Relaxed surfaces of Ti6N9Ge2 (P-3m1)

Miller indices refer to the conventional cell with roughly a = 3.0 Å, c = 22.4 Å. A slab's termination, or an adsorbate's site, needn't be the most stable one. Unless it was free, the lattice is the bulk crystal's, which may come from another functional.

A (0001) slab (2 Ge, 9 N and 6 Ti atoms), relaxed in r2SCAN:
17
Lattice="3.016 0 0 -1.508 2.6119 0 0 0 33.9724" pbc="T T F"
N 1.508 0.871 7.355
Ge 0 0 7.957
N 0 0 9.816
Ti 1.508 0.871 10.897
N 0 1.741 12.124
Ti 0 0 13.336
N 1.508 0.871 14.563
Ti 0 1.741 15.777
N 0 0 16.986
Ti 1.508 0.871 18.195
N 0 1.741 19.41
Ti 0 0 20.636
N 1.508 0.871 21.848
Ti 0 1.741 23.075
N 0 0 24.157
Ge 0 0 26.016
N 0 1.741 26.618
